Relaxed surfaces of Mg3P2O8 (P21/c)

Miller indices refer to the conventional cell with roughly a = 8.8 Å, b = 11.0 Å, c = 6.0 Å, beta = 99.3°. A slab's termination, or an adsorbate's site, needn't be the most stable one. Unless it was free, the lattice is the bulk crystal's, which may come from another functional.

A (120) slab (36 Mg, 96 O and 24 P atoms), relaxed in r2SCAN with the first 60 atoms held:
156
Lattice="6.1291 0 0 -2.9609 20.3744 0 0 0 28.1579" pbc="T T F"
O 2.502 5.051 11.452
O 1.379 11.483 11.513
Mg 1.819 7.936 11.595
O 4.278 2.834 11.697
O 5.019 5.479 11.81
Mg 1.349 0.377 11.913
O -1.172 17.204 11.994
O 0.667 3.261 12.056
O -0.171 8.677 12.31
Mg 0.695 16.771 12.273
O 2.623 16.798 12.261
Mg 2.52 13.104 12.45
O -2.686 19.163 12.504
P 5.473 2.691 12.624
O -2.043 14.433 12.694
O 5.761 1.192 12.849
P -2.38 17.692 12.81
O 0.474 14.935 12.938
Mg 1.453 20.118 12.888
Mg 2.232 4.026 13.17
O 2.696 0.931 13.251
O -0.433 12.63 13.354
P -0.721 14.147 13.447
O 2.36 7.786 13.563
O 1.039 5.621 13.788
Mg 5.24 5.621 13.758
P -0.477 8.997 13.778
O 0.912 18.383 13.828
O 4.444 9.941 13.891
O 5.186 3.394 13.971
O 2.631 12.09 14.187
O 3.373 5.543 14.267
O -2.185 17.476 14.33
P 2.165 6.487 14.38
O 0.649 9.863 14.37
Mg 2.577 9.864 14.399
O -0.673 7.698 14.595
P 2.409 1.338 14.711
O 2.121 2.855 14.804
O -1.009 14.553 14.907
Mg -0.545 11.458 14.988
O 1.214 0.55 15.22
O 2.056 14.292 15.309
Mg 3.403 15.74 15.269
P 1.107 18.166 15.348
O 3.731 1.051 15.464
P 2.344 12.794 15.534
Mg 5.297 2.381 15.707
O 1.413 16.696 15.654
O 1.859 6.807 15.848
Mg -1.968 19.088 15.885
O 2.233 19.061 15.896
O 1.021 12.223 16.102
Mg 0.339 15.108 16.245
O -0.101 18.655 16.164
O 2.798 10.006 16.347
O 3.539 12.651 16.461
O 0.309 4.001 16.645
Mg -0.131 7.548 16.563
O -0.814 10.433 16.706
O 2.884 16.965 7.295
O 0.376 10.498 7.4
O -0.66 16.229 7.41
Mg -0.524 14.032 7.528
O 4.045 9.871 7.598
O 3.742 14.577 7.607
O 0.926 0.963 7.752
Mg 2.112 9.78 7.887
P -2.151 16.112 7.911
O -0.669 7.084 8.024
O 1.881 7.797 7.956
O -1.33 12.25 8.005
P -0.938 10.727 8.131
Mg 3.54 6.555 8.422
Mg 0.992 17.266 8.363
O 1.181 14.089 8.456
P 0.699 7.036 8.688
Mg 3.007 13.111 8.667
Mg -2.224 19.538 8.751
O 1.309 5.647 8.882
O -0.308 18.881 8.913
P 0.955 1.792 9.011
O 3.961 0.709 9.218
O -0.194 2.813 9.204
O 2.151 2.742 9.301
O 2.408 11.275 9.26
O 2.084 18.817 9.28
O -2.158 16.312 9.411
O 4.094 4.896 9.511
Mg 4.063 2.599 9.682
O -0.75 10.438 9.67
P 0.825 19.666 9.673
P 0.975 14.547 9.94
O 0.891 0.686 10.122
O 0.539 7.735 10.074
O 0.838 16.059 10.066
Mg 1.01 4.185 10.201
O 3.571 7.093 10.501
O -0.259 13.805 10.453
Mg -1.201 8.672 10.586
O 2.32 14.097 10.612
P 2.612 10.997 10.758
P 3.838 5.563 10.868
O 2.919 9.515 11.011
Mg 3.83 15.63 11.134
Mg -0.47 11.947 11.174
O 0.525 19.604 11.194
O 3.732 11.879 11.33
O 4.085 3.605 16.828
Mg 2.158 3.537 16.984
O -1.798 16.255 16.964
Mg 1.026 20.229 17.024
O 4.897 5.969 17.147
P 3.979 9.922 17.29
P 5.205 4.488 17.4
O 5.497 1.387 17.546
Mg 2.889 6.813 17.572
O 1.947 1.679 17.705
O 4.246 8.391 17.656
Mg 0.678 11.299 17.957
O 0.796 14.799 18.036
O 1.148 7.749 18.084
O -2.111 19.8 18.092
P 0.712 0.937 18.217
O 2.438 5.046 18.488
Mg 3.754 12.885 18.476
P -2.098 16.192 18.485
O 3.723 10.588 18.646
O 0.884 19.547 18.747
O 5.408 4.209 18.898
O -0.464 12.742 18.857
O 3.855 14.776 18.939
O 2.772 17.042 18.878
O 1.882 12.671 18.953
P 0.733 13.693 19.147
O -0.965 16.978 19.245
O 0.379 9.837 19.276
Mg 0.951 16.321 19.407
Mg 4.81 2.374 19.491
P 0.989 8.449 19.47
O 0.507 1.396 19.702
Mg 4.277 8.93 19.736
Mg -2.265 18.593 19.795
P 2.625 4.757 20.027
O 2.357 8.401 20.134
O 3.018 3.235 20.153
O -0.193 7.688 20.201
P 0.878 19.747 20.247
Mg -0.424 5.705 20.271
O 0.762 14.521 20.406
O 4.075 0.908 20.551
Mg 2.212 1.452 20.63
O 3.772 5.613 20.559
O -0.613 19.63 20.748
O 1.312 4.987 20.758
O 1.972 18.894 20.863

A (10-1) slab (24 Mg, 64 O and 16 P atoms), relaxed in r2SCAN with the first 44 atoms held:
104
Lattice="9.7299 0 0 0 11.085 0 0 0 25.8136" pbc="T T F"
O 0.954 0.741 10.74
Mg 7.41 4.657 10.803
O 2.594 2.531 11.026
O 5.506 7.535 11.022
P 6.479 0.936 11.321
O 3.256 6.452 11.312
P 9.46 7.07 11.3
Mg 6.908 8.895 11.482
O 5.819 10.628 11.458
Mg 4.286 3.353 11.639
O 5.375 5.085 11.663
O 7.938 0.91 11.81
P 1.734 1.528 11.821
P 4.715 6.478 11.8
O 5.688 1.993 12.1
O 8.6 8.074 12.095
Mg 3.784 10.2 12.318
O 0.51 6.283 12.381
O 8.116 4.188 12.544
O 2.643 0.672 12.687
O 0.709 2.275 12.706
Mg 0.574 4.283 12.653
O 2.219 8.81 13.107
O 0.285 10.413 13.126
Mg 2.355 6.802 13.16
O 4.543 6.897 13.269
O 2.418 4.802 13.432
Mg 8.874 0.885 13.495
O 4.058 3.011 13.718
O 6.97 9.092 13.714
P 7.943 4.607 14.014
P 1.194 9.557 13.992
O 4.72 10.175 14.004
O 7.283 5.999 14.15
Mg 8.372 7.732 14.174
Mg 5.751 2.19 14.332
O 6.84 0.457 14.355
P 3.199 4.015 14.514
O 9.403 4.633 14.502
P 6.179 10.149 14.492
O 7.152 3.55 14.792
O 0.334 8.553 14.788
Mg 5.248 6.428 15.01
O 1.975 10.344 15.073
O 4.923 4.401 7.117
O 7.251 10.35 7.564
O 8.666 8.2 7.829
O 9.475 4.959 8.08
Mg 8.22 6.369 8.414
O 1.973 9.991 8.371
Mg 5.742 0.069 8.452
O 1.088 2.822 8.498
P 4.912 4.93 8.488
P 8.011 9.407 8.482
O 4.522 9.469 8.474
O 3.99 6.228 8.694
O 3.813 0.659 8.837
O 6.334 5.526 8.975
P 3.301 10.261 9.01
Mg 2.925 2.464 9.052
P 0.263 3.957 9.103
Mg 5.292 7.731 9.059
O 8.947 10.281 9.384
O 4.375 3.843 9.508
O 6.978 8.768 9.483
Mg 2.221 6.287 9.699
O 6.629 1.239 9.81
O 8.781 3.304 9.882
Mg 8.876 1.236 9.968
O 1.137 4.722 10.145
Mg 0.992 9.814 10.142
O 8.5 6.234 10.449
O 0.764 7.748 10.365
O 3.096 9.882 10.507
O 9.562 1.203 15.307
O 2.164 3.337 15.449
O 4.158 4.851 15.365
Mg 1.936 1.271 15.672
O 1.792 6.363 15.669
Mg 3.783 9.849 15.846
O 3.877 7.781 15.932
O 6.029 9.846 16.003
Mg 0.708 4.797 16.115
O 5.681 2.317 16.33
O 8.283 7.242 16.305
O 3.711 0.804 16.43
P 2.665 7.128 16.71
P 9.358 0.824 16.803
Mg 7.366 3.353 16.755
O 6.324 5.559 16.838
Mg 0.003 8.621 16.761
O 8.845 10.426 16.977
O 8.669 4.857 17.119
O 8.137 1.616 17.339
P 4.647 1.678 17.331
P 7.746 6.155 17.325
O 1.84 8.263 17.316
O 0.955 1.094 17.443
Mg 4.438 4.716 17.4
Mg 6.916 11.016 17.361
O 3.183 6.126 17.734
O 3.992 2.885 17.985
O 5.407 0.735 18.25
O 7.735 6.684 18.696

A (210) slab (36 Mg, 96 O and 24 P atoms), relaxed in r2SCAN:
156
Lattice="6.1291 0 0 -1.4804 23.7606 0 0 0 26.157" pbc="T T F"
O 2.496 15.595 7.127
O 2.361 13.063 7.364
O 5.723 2.663 7.539
O 0.753 8.324 7.724
Mg 1.406 11.482 7.743
Mg 2.667 17.423 7.749
O 1.054 0.63 7.809
O 4.216 0.094 7.966
Mg 3.927 2.247 8.019
O 2.085 2.923 7.996
O 3.25 7.941 7.967
P 2.415 14.412 8.075
O 0.928 18.216 8.065
P 0.798 2.065 8.227
O -0.435 11.307 8.249
O 3.888 18.811 8.207
Mg 4.579 22.924 8.321
Mg 5.1 7.936 8.427
P 1.997 8.542 8.582
O -1.129 21.049 8.617
O 2.441 20.872 8.67
O 2.242 10.087 8.8
P 3.75 20.141 8.944
O 1.185 14.489 9.044
O 3.602 14.512 9.084
O 0.405 5.105 9.235
O 4.106 4.279 9.299
Mg -0.669 14.876 9.443
P 2.317 23.667 9.437
P 0.745 17.779 9.497
Mg 2.098 4.217 9.59
P -0.646 10.897 9.697
O -0.493 16.861 9.654
O 0.607 2.145 9.808
O 5.301 9.362 9.824
Mg 0.705 20.915 9.827
O 0.986 23.018 9.773
O 3.645 1.393 9.938
O 2.121 17.036 9.872
P 5.239 5.065 10.011
O 1.732 7.949 10.003
O 3.543 23.043 10.135
O 4.808 6.588 10.177
O 4.301 11.607 10.373
O 0.605 18.934 10.511
O 3.83 19.86 10.471
O 0.543 11.37 10.578
Mg 2.462 11.132 10.722
Mg 2.352 15.164 10.737
Mg 3.929 17.925 10.879
Mg 4.951 2.407 11.05
Mg 1.755 1.063 11.192
Mg -0.129 8.04 11.151
Mg 2.895 7.063 11.346
O 5.409 4.376 11.393
O 2.436 5.127 11.423
O -0.549 14.098 11.358
O -0.423 21.648 11.537
O 2.494 13.351 11.631
O 4.056 16.015 11.646
Mg 3.764 21.67 11.622
O 2.821 2.73 11.887
O 1.914 21.296 12.032
Mg -0.695 12.239 12.085
O 0.494 16.209 12.105
O 6.044 1.25 12.214
P -0.783 15.373 12.203
O 4.266 8.164 12.276
O 1.246 7.634 12.483
O 2.742 10.157 12.455
Mg 0.749 18.146 12.548
P 2.561 4.084 12.57
O 2.665 18.197 12.6
P 0.669 21.999 12.558
O -1.111 18.578 12.706
O 0.849 23.533 12.697
O 5.314 10.337 12.814
P 4.021 9.499 13.021
P 2.316 13.143 13.136
O 1.022 12.305 13.343
O 1.318 4.064 13.451
O 4.006 22.87 13.46
P 5.667 0.644 13.599
O 3.672 4.445 13.557
Mg 5.588 4.497 13.609
P 3.775 18.558 13.587
O 3.594 12.486 13.702
O 5.091 15.008 13.674
O 2.071 14.479 13.881
O 0.292 21.392 13.944
P 0.99 7.27 13.954
O 4.423 1.346 14.125
O -0.286 6.433 14.052
Mg 0.903 10.403 14.072
O 3.515 19.912 14.27
Mg 2.573 0.972 14.535
O 2.28 6.627 14.511
O 3.843 9.291 14.526
O 0.63 0.995 14.62
O 3.9 17.515 14.735
O 0.756 8.544 14.799
Mg 3.441 15.579 14.811
O 0.927 18.267 14.764
Mg 0.336 14.602 15.006
Mg 4.582 21.579 14.965
Mg 1.386 20.235 15.108
Mg 2.408 4.717 15.278
Mg 3.985 7.478 15.42
Mg 3.874 11.51 15.435
O 5.732 3.708 15.646
O -0.336 11.272 15.579
O 2.507 2.782 15.686
O 2.036 11.036 15.784
O 1.529 16.054 15.98
O 1.313 23.36 16.022
P 1.098 17.577 16.146
O 4.604 14.694 16.154
O 2.691 21.25 16.219
Mg 5.632 1.727 16.33
O 4.216 5.606 16.285
O 1.035 13.28 16.333
O -0.4 20.498 16.349
O 3.87 23.385 16.384
O 0.7 5.781 16.503
P 0.853 11.745 16.46
Mg 4.238 18.425 16.567
P 5.591 4.863 16.66
Mg 0.876 7.766 16.714
P 2.539 22.735 16.72
O -0.198 17.537 16.922
O 2.231 18.364 16.859
O 2.735 8.131 17.073
O 5.152 8.153 17.113
P 2.586 2.501 17.213
O 4.094 12.555 17.357
O 1.336 1.593 17.54
O 3.896 1.77 17.487
P 4.339 14.1 17.575
Mg 1.236 14.707 17.73
Mg 0.277 23.479 17.836
O 0.643 11.335 17.908
P -0.591 20.578 17.93
O 2.448 3.831 17.95
O 5.408 4.426 18.092
P 3.921 8.231 18.082
Mg 2.409 20.395 18.138
O 3.086 14.701 18.19
O 4.251 19.719 18.161
O 2.121 22.548 18.191
O -0.846 22.012 18.348
Mg 3.669 5.219 18.408
Mg 4.931 11.16 18.414
O -0.546 14.319 18.433
O 0.613 19.98 18.618
O 3.976 9.58 18.793
O 3.84 7.047 19.03

A (010) slab (12 Mg, 32 O and 8 P atoms), relaxed in r2SCAN:
52
Lattice="6.1291 0 0 -1.4804 8.5475 0 0 0 24.9254" pbc="T T F"
O 3.082 6.678 7.006
O 3.633 0.553 7.467
O 0.017 4.66 7.828
Mg 4.541 5.809 8.05
P 2.535 7.721 7.986
O 1.625 2.613 8.203
Mg 0.534 0.843 8.587
Mg 3.525 2.227 8.682
P 0.445 3.506 8.705
O 5.468 2.411 8.78
O 1.39 7.173 8.853
O 3.871 7.907 8.893
O 3.705 4.46 9.338
O 0.774 4.007 10.145
O 3.393 1.097 10.312
O 0.9 0.573 10.481
O -0.952 6.144 10.452
Mg 1.034 6.128 10.463
P 4.031 5.114 10.689
Mg 3.984 7.838 10.95
P 2.252 0.722 11.235
O 2.877 6.02 11.159
O 4.421 4.109 11.768
Mg 0.265 3.051 11.853
O 1.061 7.94 11.955
O 1.99 1.851 12.251
O 5.055 1.851 12.674
O 4.125 7.94 12.97
Mg 3.329 3.051 13.072
O 1.357 4.109 13.157
P 5.317 0.722 13.69
O -0.187 6.02 13.766
Mg 0.92 7.838 13.976
P 0.966 5.114 14.236
O 3.965 0.573 14.444
O 2.113 6.144 14.474
Mg 4.098 6.128 14.462
O 0.328 1.097 14.613
O 3.839 4.007 14.78
O 0.64 4.46 15.588
O 0.807 7.907 16.032
O 2.403 2.411 16.145
O 4.455 7.173 16.072
Mg 0.461 2.227 16.243
P 3.51 3.506 16.221
Mg 3.599 0.843 16.338
O 4.69 2.613 16.722
Mg 1.476 5.809 16.876
P -0.529 7.721 16.94
O 3.081 4.66 17.097
O 0.569 0.553 17.458
O 0.017 6.678 17.919
